Relaxed structures: Pca21 ZrO2(100) on Fm-3m KCl(100)

4 cells of ZrO2(100) on 5 of KCl(100), with [001] along [01-3]; the film is strained by −2.6% and −3.0% in the plane and +2.2% along its normal. The learned potential PET-MAD placed the film on the substrate, for up to three pairs of terminations. DFT then relaxed up to 6 Å on each side of the interface, with the rest of the substrate held and the rest of the film rigid, and the same atoms of each slab alone.

The interface (30 Cl, 30 K, 112 O and 56 Zr atoms), relaxed in r2SCAN+rVV10:
228
Lattice="4.4126 8.8252 0 -8.8252 4.4126 0 0 0 50.4" pbc="T T F"
Cl -0.002 0.002 6.963
K -2.207 2.208 6.989
Cl -4.415 4.414 6.963
Cl -0.002 4.414 6.963
K -6.62 6.621 6.989
K -2.207 6.621 6.989
K 2.205 6.621 6.989
Cl -4.415 8.827 6.963
Cl -0.002 8.827 6.963
K -2.207 11.033 6.989
Cl -2.204 2.209 10.082
K -8.818 4.418 10.081
K -4.405 4.418 10.081
K 0.007 4.418 10.081
Cl -6.617 6.622 10.082
Cl -2.204 6.622 10.082
Cl 2.209 6.622 10.082
K -4.405 8.83 10.081
K 0.007 8.83 10.081
Cl -2.204 11.035 10.082
Cl 0 0 13.206
K -2.206 2.206 13.206
Cl -4.413 4.413 13.206
Cl 0 4.413 13.206
K -6.619 6.619 13.206
K -2.206 6.619 13.206
K 2.206 6.619 13.206
Cl -4.413 8.825 13.206
Cl 0 8.825 13.206
K -2.206 11.031 13.206
K 0 0 16.326
Cl -2.206 2.206 16.326
K -4.413 4.413 16.326
K 0 4.413 16.326
Cl -6.619 6.619 16.326
Cl -2.206 6.619 16.326
Cl 2.206 6.619 16.326
K -4.413 8.825 16.326
K 0 8.825 16.326
Cl -2.206 11.031 16.326
K -2.233 2.21 19.423
K -6.633 6.637 19.361
Cl -4.388 8.826 19.397
K -2.225 11.073 19.404
Cl -0.059 0.037 19.462
Cl -4.374 4.426 19.493
Cl -0.069 4.405 19.498
K -2.195 6.643 19.485
K 2.191 6.596 19.475
Cl 0.004 8.85 19.487
Cl -6.658 6.74 22.289
Cl -2.196 11.071 22.387
Cl 2.196 6.65 22.516
K -4.381 8.864 22.526
K -4.623 4.589 22.649
K 0.133 4.47 22.741
Cl -2.151 6.561 22.714
K -0.142 8.808 22.682
K -4.369 13.19 22.656
Cl -2.523 2.106 23.534
O -4.092 9.86 25.048
O -6.957 5.057 25.08
O -3.985 6.531 25.068
O -0.217 7.307 25.075
O 3.151 8.348 25.181
O 1.404 4.062 25.262
O -1.941 4.397 25.28
O -0.649 10.454 25.33
Zr -2.005 6.501 25.621
Zr -3.428 2.709 25.931
Zr 1.361 8.024 26.077
Zr -5.702 9.261 26.054
Zr -8.518 4.54 26.219
Zr -5.437 5.802 26.157
Zr -2.428 10.143 26.211
Zr -0.253 3.903 26.373
O -0.38 1.937 26.704
O -4.769 3.954 26.704
O -2.424 8.19 26.753
O 1.988 6.246 26.862
O 1.308 9.915 27.1
O -3.175 11.864 27.221
O -5.604 7.609 27.287
O -1.029 5.636 27.379
O -2.174 3.322 27.661
O -4.316 9.738 27.688
O -6.755 5.366 27.769
O 0.311 7.768 27.824
O -3.699 6.05 27.995
O 3.355 8.489 27.989
O -1.383 10.491 28.088
O 0.763 3.987 28.176
Zr -1.498 1.61 28.634
Zr -5.906 3.702 28.637
Zr -3.677 8.029 28.588
Zr 0.696 6.029 28.734
Zr -2.44 4.84 29.008
Zr -4.617 11.345 28.996
Zr -6.863 6.993 29.06
Zr -0.24 9.212 29.061
O -4.129 3.572 29.519
O 2.519 5.829 29.548
O -1.899 7.947 29.513
O 0.254 1.487 29.597
O 1.556 9.715 30.031
O -2.882 11.919 30.044
O -0.664 5.314 30.119
O -5.077 7.501 30.063
O -1.803 3.13 30.307
O -6.195 5.298 30.318
O -3.97 9.702 30.328
O 0.422 7.518 30.364
O 1.407 3.559 30.863
O -3.005 5.765 30.863
O 3.614 7.972 30.863
O -0.799 10.178 30.863
Zr -3.536 2.607 31.37
Zr -7.948 4.813 31.37
Zr -1.329 7.02 31.37
Zr -5.742 9.226 31.37
Zr -0.399 3.796 31.723
Zr -4.811 6.003 31.723
Zr 1.807 8.209 31.723
Zr -2.605 10.415 31.723
O -0.4 1.703 32.229
O -4.812 3.91 32.229
O 1.807 6.116 32.229
O -2.606 8.322 32.229
O -1.063 5.507 32.815
O -5.476 7.713 32.815
O 1.143 9.92 32.815
O -3.27 12.126 32.815
O -2.168 3.301 32.974
O -6.581 5.507 32.974
O 0.038 7.713 32.974
O -4.375 9.919 32.974
O 0.704 3.911 33.558
O -3.708 6.117 33.558
O 2.911 8.323 33.558
O -1.502 10.53 33.558
Zr -1.501 1.59 34.064
Zr -5.913 3.796 34.064
Zr 0.705 6.003 34.064
Zr -3.707 8.209 34.064
Zr -2.433 4.815 34.417
Zr -6.846 7.021 34.417
Zr -0.227 9.227 34.417
Zr -4.639 11.433 34.417
O 0.306 1.351 34.923
O -4.106 3.557 34.923
O 2.512 5.764 34.923
O -1.9 7.97 34.923
O -0.665 5.311 35.508
O -5.078 7.518 35.508
O 1.541 9.724 35.508
O -2.872 11.93 35.508
O -1.768 3.106 35.666
O -6.18 5.312 35.666
O 0.438 7.519 35.666
O -3.974 9.725 35.666
O 1.407 3.559 36.251
O -3.005 5.765 36.251
O 3.614 7.972 36.251
O -0.799 10.178 36.251
Zr -3.536 2.607 36.758
Zr -7.948 4.813 36.758
Zr -1.329 7.02 36.758
Zr -5.742 9.226 36.758
Zr -0.399 3.796 37.11
Zr -4.811 6.003 37.11
Zr 1.807 8.209 37.11
Zr -2.605 10.415 37.11
O -0.4 1.703 37.617
O -4.812 3.91 37.617
O 1.807 6.116 37.617
O -2.606 8.322 37.617
O -1.064 5.498 38.157
O -5.476 7.704 38.157
O 1.143 9.91 38.157
O -3.27 12.117 38.157
O -2.156 3.285 38.423
O -6.568 5.492 38.423
O 0.051 7.698 38.423
O -4.362 9.904 38.423
O 0.753 3.946 38.911
O -3.659 6.152 38.911
O 2.96 8.358 38.911
O -1.453 10.565 38.911
Zr -1.507 1.565 39.471
Zr -5.92 3.772 39.471
Zr 0.699 5.978 39.471
Zr -3.714 8.184 39.471
Zr -2.464 4.816 39.796
Zr -6.876 7.022 39.796
Zr -0.257 9.229 39.796
Zr -4.67 11.435 39.796
O 0.273 1.516 40.388
O -4.139 3.723 40.388
O 2.479 5.929 40.388
O -1.933 8.135 40.388
O -0.737 5.323 40.78
O -5.15 7.53 40.78
O 1.469 9.736 40.78
O -2.943 11.942 40.78
O -1.852 3.125 41.262
O -6.265 5.332 41.262
O 0.354 7.538 41.262
O -4.059 9.744 41.262
O 1.378 3.814 41.569
O -3.034 6.021 41.569
O 3.585 8.227 41.569
O -0.828 10.433 41.569
Zr -3.606 2.554 42.252
Zr -8.019 4.761 42.252
Zr -1.4 6.967 42.252
Zr -5.813 9.173 42.252
Zr -0.361 3.756 42.462
Zr -4.774 5.962 42.462
Zr 1.845 8.169 42.462
Zr -2.567 10.375 42.462
O 0.116 1.941 43.235
O -4.297 4.147 43.235
O 2.322 6.354 43.235
O -2.091 8.56 43.235
O -0.838 5.413 43.433
O -5.251 7.62 43.433
O 1.368 9.826 43.433
O -3.044 12.032 43.433

The strained slab of Pca21 ZrO2(100) alone (112 O and 56 Zr atoms), relaxed in r2SCAN+rVV10:
168
Lattice="4.4126 8.8252 0 -8.8252 4.4126 0 0 0 32" pbc="T T F"
O -7.451 4.772 6.809
O -0.832 6.977 6.809
O -4.318 6.3 6.894
O 2.302 8.506 6.894
O -2.151 4.068 7.098
O -4.357 10.687 7.098
O 1.636 3.435 7.193
O -0.57 10.051 7.193
Zr -6.131 6.024 7.628
Zr 0.489 8.227 7.629
Zr -2.471 6.305 7.74
Zr 4.149 8.512 7.74
Zr -3.54 2.71 7.919
Zr -5.746 9.331 7.919
Zr -0.318 3.703 8.113
Zr -2.523 10.321 8.114
O -0.515 1.7 8.362
O -5.008 3.811 8.412
O 1.611 6.021 8.412
O -2.722 8.319 8.362
O -1.093 5.42 9.149
O -3.298 12.039 9.149
O -5.577 7.719 9.197
O 1.043 9.925 9.198
O -2.148 3.219 9.474
O -6.599 5.481 9.515
O 0.018 7.687 9.516
O -4.355 9.838 9.474
O -3.484 6.125 9.711
O 3.135 8.331 9.711
O 0.645 3.841 9.923
O -1.562 10.459 9.923
Zr -1.502 1.477 10.385
Zr -5.958 3.778 10.401
Zr 0.661 5.984 10.401
Zr -3.708 8.096 10.384
Zr -2.409 4.785 10.82
Zr -6.839 7.017 10.838
Zr -0.221 9.223 10.838
Zr -4.615 11.404 10.82
O 0.273 1.36 11.312
O -4.144 3.568 11.252
O 2.475 5.775 11.252
O -1.934 7.979 11.312
O -0.653 5.305 11.876
O -5.045 7.492 11.868
O 1.574 9.698 11.869
O -2.859 11.924 11.876
O -1.794 3.103 12.092
O -6.195 5.308 12.08
O 0.424 7.514 12.08
O -4.001 9.722 12.092
O 1.403 3.556 12.63
O -3.01 5.763 12.63
O 3.609 7.969 12.63
O -0.804 10.175 12.63
Zr -3.54 2.604 13.138
Zr -7.953 4.811 13.138
Zr -1.334 7.017 13.138
Zr -5.747 9.223 13.138
Zr -0.404 3.794 13.49
Zr -4.816 6 13.49
Zr 1.803 8.206 13.49
Zr -2.61 10.413 13.49
O -0.404 1.701 13.997
O -4.817 3.907 13.997
O 1.802 6.113 13.997
O -2.611 8.319 13.997
O -1.068 5.504 14.582
O -5.481 7.711 14.582
O 1.138 9.917 14.582
O -3.274 12.123 14.582
O -2.173 3.298 14.741
O -6.586 5.504 14.741
O 0.033 7.711 14.741
O -4.379 9.917 14.741
O 0.7 3.908 15.325
O -3.713 6.114 15.325
O 2.906 8.321 15.325
O -1.507 10.527 15.325
Zr -1.506 1.587 15.831
Zr -5.918 3.794 15.831
Zr 0.701 6 15.831
Zr -3.712 8.206 15.831
Zr -2.438 4.812 16.184
Zr -6.85 7.018 16.184
Zr -0.231 9.224 16.184
Zr -4.644 11.431 16.184
O 0.301 1.348 16.69
O -4.111 3.555 16.69
O 2.508 5.761 16.69
O -1.905 7.967 16.69
O -0.67 5.309 17.276
O -5.083 7.515 17.276
O 1.536 9.721 17.276
O -2.876 11.928 17.276
O -1.773 3.103 17.433
O -6.185 5.31 17.433
O 0.434 7.516 17.433
O -3.979 9.722 17.433
O 1.403 3.556 18.018
O -3.01 5.763 18.018
O 3.609 7.969 18.018
O -0.804 10.175 18.018
Zr -3.54 2.604 18.525
Zr -7.953 4.811 18.525
Zr -1.334 7.017 18.525
Zr -5.747 9.223 18.525
Zr -0.404 3.794 18.877
Zr -4.816 6 18.877
Zr 1.803 8.206 18.877
Zr -2.61 10.413 18.877
O -0.404 1.701 19.384
O -4.817 3.907 19.384
O 1.802 6.113 19.384
O -2.611 8.319 19.384
O -1.068 5.495 19.924
O -5.481 7.701 19.924
O 1.138 9.908 19.924
O -3.275 12.114 19.924
O -2.16 3.283 20.19
O -6.573 5.489 20.19
O 0.046 7.695 20.19
O -4.367 9.902 20.19
O 0.749 3.943 20.679
O -3.664 6.149 20.679
O 2.955 8.356 20.679
O -1.458 10.562 20.679
Zr -1.512 1.563 21.238
Zr -5.925 3.769 21.238
Zr 0.694 5.975 21.238
Zr -3.718 8.182 21.238
Zr -2.469 4.813 21.563
Zr -6.881 7.02 21.563
Zr -0.262 9.226 21.563
Zr -4.675 11.432 21.563
O 0.268 1.514 22.156
O -4.144 3.72 22.156
O 2.475 5.926 22.156
O -1.938 8.132 22.156
O -0.742 5.321 22.548
O -5.154 7.527 22.548
O 1.464 9.733 22.548
O -2.948 11.94 22.548
O -1.857 3.123 23.029
O -6.27 5.329 23.029
O 0.349 7.535 23.029
O -4.063 9.742 23.029
O 1.374 3.812 23.337
O -3.039 6.018 23.337
O 3.58 8.224 23.337
O -0.833 10.431 23.337
Zr -3.611 2.551 24.02
Zr -8.024 4.758 24.02
Zr -1.405 6.964 24.02
Zr -5.817 9.17 24.02
Zr -0.366 3.753 24.229
Zr -4.778 5.96 24.229
Zr 1.841 8.166 24.229
Zr -2.572 10.372 24.229
O 0.111 1.938 25.002
O -4.302 4.145 25.002
O 2.317 6.351 25.002
O -2.095 8.557 25.002
O -0.843 5.411 25.2
O -5.255 7.617 25.2
O 1.364 9.823 25.2
O -3.049 12.03 25.2
